Relaxed structures from a DFT study of Sn(NMe2)4 adsorbed on hydroxylated hexagonal La2O3(0001), with 10.0 OH per nm²

They can include metastable forms and reference structures, such as a clean host or a free molecule. Learned potentials proposed many of the starting structures, and made any amorphous part.

A slab (C8H36La36N4O60Sn), relaxed in r2SCAN+rVV10 with the first 45 atoms held:
145
Lattice="11.7859 0 0 -5.893 10.2069 0 0 0 36" pbc="T T F"
O 1.963 1.134 5
O 5.891 1.134 5
O 9.82 1.134 5
O -0.001 4.536 5
O 3.927 4.536 5
O 7.856 4.536 5
O -1.966 7.938 5
O 1.963 7.938 5
O 5.891 7.938 5
La -0.001 2.267 5.603
La 3.928 2.267 5.603
La 7.856 2.267 5.603
La -1.965 5.67 5.603
La 1.963 5.67 5.603
La 5.892 5.67 5.603
La -3.93 9.072 5.603
La -0.001 9.072 5.603
La 3.928 9.072 5.603
O 3.926 0 7.106
O 7.855 0 7.106
O 11.784 0 7.106
O 1.962 3.402 7.106
O 5.891 3.402 7.106
O 9.82 3.402 7.106
O -0.002 6.805 7.106
O 3.926 6.805 7.106
O 7.855 6.805 7.106
La 1.96 1.131 8.585
La 5.888 1.131 8.585
La 9.817 1.131 8.585
La -0.005 4.533 8.585
La 3.924 4.533 8.585
La 7.853 4.533 8.585
La -1.969 7.936 8.585
La 1.96 7.936 8.585
La 5.888 7.936 8.585
O -0.004 2.265 9.241
O 3.924 2.265 9.241
O 7.853 2.265 9.241
O -1.968 5.668 9.241
O 1.96 5.668 9.241
O 5.889 5.668 9.241
O -3.933 9.07 9.241
O -0.004 9.07 9.241
O 3.924 9.07 9.241
O 5.885 7.922 10.944
O 5.904 1.065 11.038
O 1.904 1.187 11.025
O 9.872 1.168 11.048
O 3.999 4.556 11.074
O 7.816 4.554 11.098
O -1.937 7.921 11.111
O 1.907 7.892 11.103
O -0.04 4.549 11.373
La 0.001 9.076 11.646
La 3.912 2.233 11.684
La 7.887 2.226 11.721
La 2.055 5.638 11.719
La 5.895 5.769 11.717
La -4.011 9.118 11.724
La 3.965 9.076 11.736
La 0.008 2.189 11.84
La -2.092 5.684 11.78
O 5.786 9.919 13.09
O 5.914 2.827 13.222
O 4.047 7.044 13.215
O -4.031 7.273 13.22
O 2.493 3.254 13.33
O 8.076 0.16 13.445
O 3.685 0.313 13.437
O 9.209 3.155 13.521
H 5.927 3.702 13.695
O -0.093 8.667 13.996
O 1.62 5.901 14.052
O -1.804 5.813 14.171
O 5.97 5.198 14.286
O 0.047 2.29 14.434
La 5.833 0.787 14.659
La 5.906 7.729 14.679
La 9.847 1.208 14.832
La 3.7 4.751 14.754
La 2.17 1.437 14.93
La -2.133 8.006 14.91
La 1.962 8.009 14.912
La 0.001 4.595 14.96
La 8.072 4.575 15.041
O 4.128 9.158 15.57
O 4.428 2.557 15.676
O -4.42 9.447 15.654
O -3.914 6.8 16.159
O 7.913 2.328 16.272
O 1.936 3.713 16.304
O 3.679 6.577 16.307
O -0.073 6.875 16.281
O -1.711 10.038 16.324
O 1.39 9.966 16.393
H 7.686 1.388 16.51
H 4.03 9.055 16.522
H -4.142 9.168 16.534
H 4.288 2.378 16.612
O -1.743 4.111 16.76
H 7.775 6.256 16.961
H 5.894 3.719 17.122
H 2.08 3.828 17.247
H -1.661 4.979 17.18
H -0.003 6.953 17.238
H 0.91 9.769 17.204
H -1.449 10.029 17.249
H 0.146 2.518 17.266
H 3.659 6.537 17.266
H 0.474 0.783 17.445
N 10.236 1.313 17.627
H 5.611 5.375 17.679
C -0.137 1.623 17.816
C 6.13 4.432 17.914
H 5.983 1.744 17.987
N 7.565 4.661 17.981
H 4.766 9.506 18.096
Sn 8.875 2.924 18.226
H 3.05 9.983 18.292
C 9.976 0.108 18.41
H -0.072 4.185 18.613
H 7.273 6.59 18.811
H 6.165 0.254 18.94
H 0.129 1.771 18.875
H 5.706 4.054 18.858
C 6.243 1.364 18.976
C 7.804 5.65 19.032
H -2.917 5.88 19.125
N 7.548 1.793 19.381
H 10.175 0.25 19.481
C -0.517 4.396 19.585
H -0.671 5.495 19.649
H 5.454 1.688 19.679
N -1.733 3.654 19.791
H 7.447 5.315 20.015
H 0.235 4.154 20.353
H 7.899 0.042 20.523
C 7.93 1.144 20.611
H 8.94 1.421 20.91
C -2.28 3.959 21.094
H 8.496 3.567 21.204
H -2.326 5.046 21.279
H 7.252 1.411 21.439
H -1.662 3.529 21.9

A slab (C8H36La36N4O60Sn), relaxed in r2SCAN+rVV10 with the first 45 atoms held:
145
Lattice="11.7859 0 0 -5.893 10.2069 0 0 0 36" pbc="T T F"
O 1.963 1.134 5
O 5.891 1.134 5
O 9.82 1.134 5
O -0.001 4.536 5
O 3.927 4.536 5
O 7.856 4.536 5
O -1.966 7.938 5
O 1.963 7.938 5
O 5.891 7.938 5
La -0.001 2.267 5.603
La 3.928 2.267 5.603
La 7.856 2.267 5.603
La -1.965 5.67 5.603
La 1.963 5.67 5.603
La 5.892 5.67 5.603
La -3.93 9.072 5.603
La -0.001 9.072 5.603
La 3.928 9.072 5.603
O 3.926 0 7.106
O 7.855 0 7.106
O 11.784 0 7.106
O 1.962 3.402 7.106
O 5.891 3.402 7.106
O 9.82 3.402 7.106
O -0.002 6.805 7.106
O 3.926 6.805 7.106
O 7.855 6.805 7.106
La 1.96 1.131 8.585
La 5.888 1.131 8.585
La 9.817 1.131 8.585
La -0.005 4.533 8.585
La 3.924 4.533 8.585
La 7.853 4.533 8.585
La -1.969 7.936 8.585
La 1.96 7.936 8.585
La 5.888 7.936 8.585
O -0.004 2.265 9.241
O 3.924 2.265 9.241
O 7.853 2.265 9.241
O -1.968 5.668 9.241
O 1.96 5.668 9.241
O 5.889 5.668 9.241
O -3.933 9.07 9.241
O -0.004 9.07 9.241
O 3.924 9.07 9.241
O 5.889 1.044 11.005
O 1.9 1.171 11.04
O 9.875 1.18 11.033
O 5.889 7.936 10.957
O 3.987 4.568 11.093
O 7.781 4.57 11.088
O -1.922 7.889 11.136
O 1.923 7.894 11.149
O 0 4.561 11.248
La 3.92 2.214 11.676
La 7.855 2.22 11.681
La -2.057 5.626 11.742
La 5.887 5.788 11.733
La -3.984 9.097 11.739
La -0.005 9.076 11.67
La 3.988 9.114 11.745
La -0.012 2.236 11.802
La 2.049 5.627 11.754
O 5.871 2.739 13.233
O 5.934 9.942 13.158
O 2.535 3.218 13.322
O 9.232 3.254 13.306
O -4.04 7.167 13.289
O 4.048 7.27 13.314
O 3.659 0.168 13.414
O 8.146 0.213 13.427
H 5.886 3.622 13.685
O 0.012 8.713 14.04
O 1.728 5.821 14.144
O -1.673 5.869 14.129
O 5.86 5.171 14.229
O -0.047 2.407 14.347
La 1.973 1.345 14.726
La 5.882 0.788 14.803
La 9.7 1.405 14.808
La 8.08 4.7 14.802
La 5.899 7.805 14.755
La 3.696 4.582 14.88
La -2.081 8.019 14.859
La 2.102 8.007 14.86
La 0.003 4.664 15.2
O -4.102 9.325 15.643
O 4.156 2.25 15.739
O 7.48 2.457 15.656
O 4.408 9.469 15.829
O 3.9 6.634 16.236
O 7.908 6.589 16.272
O 0.068 6.97 16.292
O -1.898 3.606 16.39
O 1.84 3.622 16.41
O 1.663 9.892 16.448
H 7.639 2.275 16.587
H -3.956 9.293 16.626
H 3.856 9.397 16.616
H 4.103 2.069 16.706
O -1.322 9.68 16.8
H -0.608 9.044 16.984
H 3.893 6.734 17.191
H 7.82 6.865 17.187
H 0.088 7.206 17.229
H 2.156 3.486 17.306
H 9.667 3.632 17.324
H 1.341 9.624 17.315
H 0.285 0.384 17.631
H 1.748 1.38 17.742
H 6.334 1.308 17.906
H 5.915 3.028 17.87
C 1.179 0.587 18.239
H 6.253 8.253 18.262
C 5.797 2.096 18.443
H -1.983 6.864 18.35
N -3.913 9.582 18.354
N 4.39 1.755 18.568
H 3.716 3.73 18.738
Sn -1.934 9.945 18.91
N -0.595 8.292 19.047
C -4.718 8.53 18.951
H 0.846 0.98 19.212
H -0.587 6.189 19.185
C -1.305 7.023 19.195
H -4.122 7.636 19.151
C 3.696 2.79 19.315
H 6.296 2.247 19.415
H 2.658 2.518 19.501
H 6.593 8.831 19.897
H -1.875 6.94 20.135
H 1.108 7.647 20.088
C 0.357 8.447 20.137
H 0.884 9.404 20.056
H 4.152 3.015 20.289
N 3.663 0.032 20.974
H 5.238 1.42 21.105
H -0.102 8.405 21.136
H -3.553 8.624 21.239
C 4.631 0.778 21.744
C -2.86 9.242 21.808
H 5.325 0.127 22.305
H -2.135 8.564 22.297
H 4.137 1.426 22.488
H -3.437 9.714 22.619

A slab (C8H36La36N4O60Sn), relaxed in r2SCAN+rVV10 with the first 45 atoms held:
145
Lattice="11.7859 0 0 -5.893 10.2069 0 0 0 36" pbc="T T F"
O 1.963 1.134 5
O 5.891 1.134 5
O 9.82 1.134 5
O -0.001 4.536 5
O 3.927 4.536 5
O 7.856 4.536 5
O -1.966 7.938 5
O 1.963 7.938 5
O 5.891 7.938 5
La -0.001 2.267 5.603
La 3.928 2.267 5.603
La 7.856 2.267 5.603
La -1.965 5.67 5.603
La 1.963 5.67 5.603
La 5.892 5.67 5.603
La -3.93 9.072 5.603
La -0.001 9.072 5.603
La 3.928 9.072 5.603
O 3.926 0 7.106
O 7.855 0 7.106
O 11.784 0 7.106
O 1.962 3.402 7.106
O 5.891 3.402 7.106
O 9.82 3.402 7.106
O -0.002 6.805 7.106
O 3.926 6.805 7.106
O 7.855 6.805 7.106
La 1.96 1.131 8.585
La 5.888 1.131 8.585
La 9.817 1.131 8.585
La -0.005 4.533 8.585
La 3.924 4.533 8.585
La 7.853 4.533 8.585
La -1.969 7.936 8.585
La 1.96 7.936 8.585
La 5.888 7.936 8.585
O -0.004 2.265 9.241
O 3.924 2.265 9.241
O 7.853 2.265 9.241
O -1.968 5.668 9.241
O 1.96 5.668 9.241
O 5.889 5.668 9.241
O -3.933 9.07 9.241
O -0.004 9.07 9.241
O 3.924 9.07 9.241
O 5.889 7.92 10.945
O 5.865 1.064 11.038
O 9.871 1.189 11.021
O 1.904 1.171 11.055
O 3.961 4.553 11.098
O 7.775 4.557 11.073
O -1.916 7.889 11.1
O 1.929 7.916 11.112
O 0.044 4.55 11.408
La -0.01 9.074 11.644
La 3.889 2.229 11.735
La 7.858 2.231 11.681
La -2.063 5.635 11.717
La 5.883 5.767 11.719
La -3.971 9.077 11.734
La 3.999 9.122 11.719
La -0.023 2.187 11.839
La 2.098 5.686 11.803
O 5.996 9.904 13.1
O 5.871 2.823 13.22
O -4.055 7.041 13.207
O 4.008 7.323 13.242
O 9.281 3.248 13.316
O 8.081 0.312 13.434
O 3.705 0.142 13.45
O 2.616 3.132 13.578
H 5.834 3.703 13.683
O -1.634 5.886 14.045
O 0.092 8.645 13.984
O 1.84 5.79 14.202
O 5.789 5.201 14.273
O -0.063 2.286 14.415
La 5.93 0.777 14.653
La 8.064 4.747 14.738
La 5.878 7.753 14.667
La 1.92 1.21 14.846
La 9.597 1.444 14.922
La -0.001 4.586 14.938
La -1.976 7.995 14.895
La 2.131 7.998 14.896
La 3.743 4.536 15.157
O -4.1 9.158 15.586
O 7.337 2.55 15.658
O 4.449 9.482 15.69
O 3.928 6.795 16.144
O 3.84 2.189 16.328
O -1.954 3.712 16.28
O -3.768 6.558 16.296
O 0.069 6.847 16.276
O 1.696 9.999 16.344
O -1.269 9.822 16.422
H -4.056 9.017 16.537
H 4.13 1.286 16.602
H 7.457 2.468 16.61
H 4.119 9.238 16.561
O 1.725 4.036 16.739
H -0.506 9.49 16.913
H 4.075 6.639 17.08
H -2.041 3.845 17.228
H 1.563 4.891 17.161
H -0.046 6.93 17.227
H -3.746 6.546 17.256
H 1.569 10.153 17.285
H 11.243 0.856 17.412
H -0.124 2.585 17.431
H 5.728 3.094 17.5
N 1.499 1.262 17.678
H 6.299 4.77 17.654
C 0.097 1.621 17.883
N 4.236 4.478 17.985
C 5.614 4.011 18.075
H -4.907 9.48 18.155
H -3.156 9.831 18.183
Sn 2.806 2.877 18.302
C 1.749 0.026 18.418
H 4.645 0.263 18.558
H 4.84 6.371 18.716
H 1.078 5.605 18.809
H 3.093 6.048 18.833
H -0.191 1.665 18.942
C 4.082 5.591 18.913
H 5.942 3.815 19.105
H -0.311 4.531 19.065
H 5.944 1.208 19.312
H 1.694 0.154 19.508
C 4.91 0.821 19.453
C 0.663 4.854 19.491
N 3.958 1.86 19.725
N 1.577 3.777 19.744
H 4.218 5.305 19.965
H 4.965 0.106 20.291
H 0.432 5.392 20.423
H 0.056 2.662 20.742
C 4.321 2.568 20.933
H 5.36 2.943 20.914
C 1.108 2.978 20.855
H 1.714 2.078 20.969
H 3.66 3.417 21.107
H 4.25 1.903 21.81
H 1.162 3.541 21.802

A slab (C8H36La36N4O60Sn), relaxed in r2SCAN+rVV10 with the first 45 atoms held:
145
Lattice="11.7859 0 0 -5.893 10.2069 0 0 0 36" pbc="T T F"
O 1.963 1.134 5
O 5.891 1.134 5
O 9.82 1.134 5
O -0.001 4.536 5
O 3.927 4.536 5
O 7.856 4.536 5
O -1.966 7.938 5
O 1.963 7.938 5
O 5.891 7.938 5
La -0.001 2.267 5.603
La 3.928 2.267 5.603
La 7.856 2.267 5.603
La -1.965 5.67 5.603
La 1.963 5.67 5.603
La 5.892 5.67 5.603
La -3.93 9.072 5.603
La -0.001 9.072 5.603
La 3.928 9.072 5.603
O 3.926 0 7.106
O 7.855 0 7.106
O 11.784 0 7.106
O 1.962 3.402 7.106
O 5.891 3.402 7.106
O 9.82 3.402 7.106
O -0.002 6.805 7.106
O 3.926 6.805 7.106
O 7.855 6.805 7.106
La 1.96 1.131 8.585
La 5.888 1.131 8.585
La 9.817 1.131 8.585
La -0.005 4.533 8.585
La 3.924 4.533 8.585
La 7.853 4.533 8.585
La -1.969 7.936 8.585
La 1.96 7.936 8.585
La 5.888 7.936 8.585
O -0.004 2.265 9.241
O 3.924 2.265 9.241
O 7.853 2.265 9.241
O -1.968 5.668 9.241
O 1.96 5.668 9.241
O 5.889 5.668 9.241
O -3.933 9.07 9.241
O -0.004 9.07 9.241
O 3.924 9.07 9.241
O 1.883 1.147 11.036
O 5.87 1.059 11.007
O 9.892 1.181 11.049
O 5.885 7.937 10.96
O 3.968 4.568 11.125
O 7.773 4.566 11.078
O -1.891 7.871 11.112
O 1.951 7.925 11.138
O -0.003 4.549 11.239
La 3.888 2.211 11.678
La 7.848 2.218 11.701
La -2.064 5.623 11.742
La 2.029 5.651 11.733
La 5.889 5.782 11.736
La -3.939 9.049 11.721
La 0 9.091 11.673
La 3.997 9.119 11.746
La 0.001 2.254 11.806
O 5.788 2.772 13.232
O 2.382 3.157 13.301
O 9.198 3.277 13.329
O -4.008 7.096 13.285
O 4.083 7.311 13.313
O -5.656 9.86 13.251
O 3.643 0.089 13.378
O 8.143 0.294 13.42
H 5.898 3.64 13.696
O 0.074 8.723 14.015
O 1.775 5.827 14.1
O -1.579 5.869 14.093
O 5.862 5.196 14.237
O -0.121 2.314 14.434
La 1.862 1.14 14.619
La 5.918 7.798 14.747
La 5.863 0.805 14.837
La 3.687 4.55 14.796
La 8.103 4.781 14.8
La 9.557 1.475 14.931
La -1.949 8.002 14.902
La 2.135 8.011 14.891
La 0.06 4.605 15.131
O 3.979 2.179 15.729
O 7.352 2.57 15.703
O 4.365 9.464 15.746
O -4.056 9.349 15.914
O 3.946 6.601 16.195
O -1.933 3.769 16.338
O -3.834 6.706 16.331
O 0.164 6.875 16.27
O 1.691 9.918 16.416
H 3.527 2.423 16.549
O 1.993 3.844 16.569
H -4.015 8.68 16.611
H 3.925 9.354 16.598
O -1.115 9.611 16.602
H 7.351 2.646 16.674
H 0.961 9.759 17.031
H -1.89 10.055 16.961
H 0.023 7.399 17.064
H 5.237 3.751 17.193
H 8.076 6.361 17.234
H 3.916 6.63 17.154
H -1.884 3.588 17.295
H 1.969 4.303 17.414
H 6.252 5.102 17.718
H 10.604 1.257 17.946
H 8.834 1.398 18.01
H 5.563 1.523 18.085
C 5.756 4.189 18.054
H -1.304 5.687 18.369
H -1.928 7.332 18.392
N 6.723 3.213 18.543
C 9.752 1.519 18.593
H 4.992 4.455 18.803
C 6.07 1.974 18.947
C -1.9 6.389 18.954
N 9.907 2.886 19.067
N -3.258 5.888 19.126
H 0.213 2.84 19.192
H -4.182 7.767 19.173
H 6.802 1.246 19.305
H 9.732 0.777 19.406
H 5.313 2.123 19.733
Sn 8.257 3.94 19.66
C -0.654 3.061 19.83
C 7.672 6.861 19.79
H 6.661 6.467 19.917
H -1.387 6.595 19.908
H -0.556 4.092 20.176
H -0.596 2.4 20.709
H -3.745 7.165 20.782
H 6.692 2.221 21.7
N 7.884 3.951 21.677
H -2.557 5.541 21.972
C 7.436 2.728 22.315
H 8.253 2.016 22.523
C 8.867 4.648 22.488
H -2.045 4.027 22.747
H 6.963 2.962 23.278
H 8.411 4.976 23.432
